Relaxed surfaces of La2O2S (P-3m1)

Miller indices refer to the conventional cell with roughly a = 4.1 Å, c = 7.0 Å. A slab's termination, or an adsorbate's site, needn't be the most stable one. Unless it was free, the lattice is the bulk crystal's, which may come from another functional.

A (01-11) slab (10 La, 10 O and 5 S atoms), relaxed in r2SCAN:
25
Lattice="4.0588 0 0 -2.0294 7.7991 0 0 0 30.0385" pbc="T T F"
O 2.03 4.364 8.055
La 0 5.447 8.597
S 0 0.018 8.654
La 2.029 2.266 9.011
O 0 3.311 9.763
O 0 5.998 10.933
La 2.03 7.101 11.67
S 2.029 1.578 11.888
La 0 3.856 12.081
O 2.029 4.964 12.808
O 2.03 7.598 14.083
La 2.029 0.882 14.852
S 0 3.168 15.019
La 2.029 5.455 15.186
O 0 6.538 15.955
O 2.029 1.373 17.231
La 0 2.481 17.957
S 2.029 4.759 18.151
La 0 7.035 18.369
O 0 0.338 19.106
O 0 3.026 20.275
La 2.029 4.071 21.028
La 0 0.89 21.441
S 0 6.319 21.384
O 2.029 1.973 21.984

A (01-11) slab (14 La, 14 O and 7 S atoms), relaxed in r2SCAN with the first 9 atoms held:
35
Lattice="4.0588 0 0 -2.0294 7.7991 0 0 0 36.314" pbc="T T F"
La 2.029 5.441 15.185
O 0 6.538 15.943
O 2.029 1.383 17.233
La 0 2.48 17.992
S 2.029 4.753 18.157
La 0 7.025 18.322
O 0 0.324 19.081
O 0 2.967 20.371
La 2.029 4.065 21.13
O 2.03 4.359 8.057
La 0 5.439 8.601
S 0 0.012 8.656
La 2.029 2.259 9.012
O 0 3.303 9.766
O 0 5.99 10.936
La 2.03 7.094 11.674
S 2.029 1.572 11.888
La 0 3.848 12.083
O 2.029 4.955 12.809
O 2.03 7.594 14.083
La 2.03 0.885 14.85
S 0 3.165 15.031
S 0 6.34 21.283
La 0 0.821 21.464
O 2.029 1.911 22.231
O 2.029 4.551 23.505
La 0 5.658 24.231
S 0 0.134 24.426
La 2.029 2.411 24.64
O 0 3.515 25.378
O 0 6.202 26.548
La 2.029 7.247 27.302
S 2.029 1.694 27.658
La 0 4.066 27.713
O 2.029 5.147 28.257
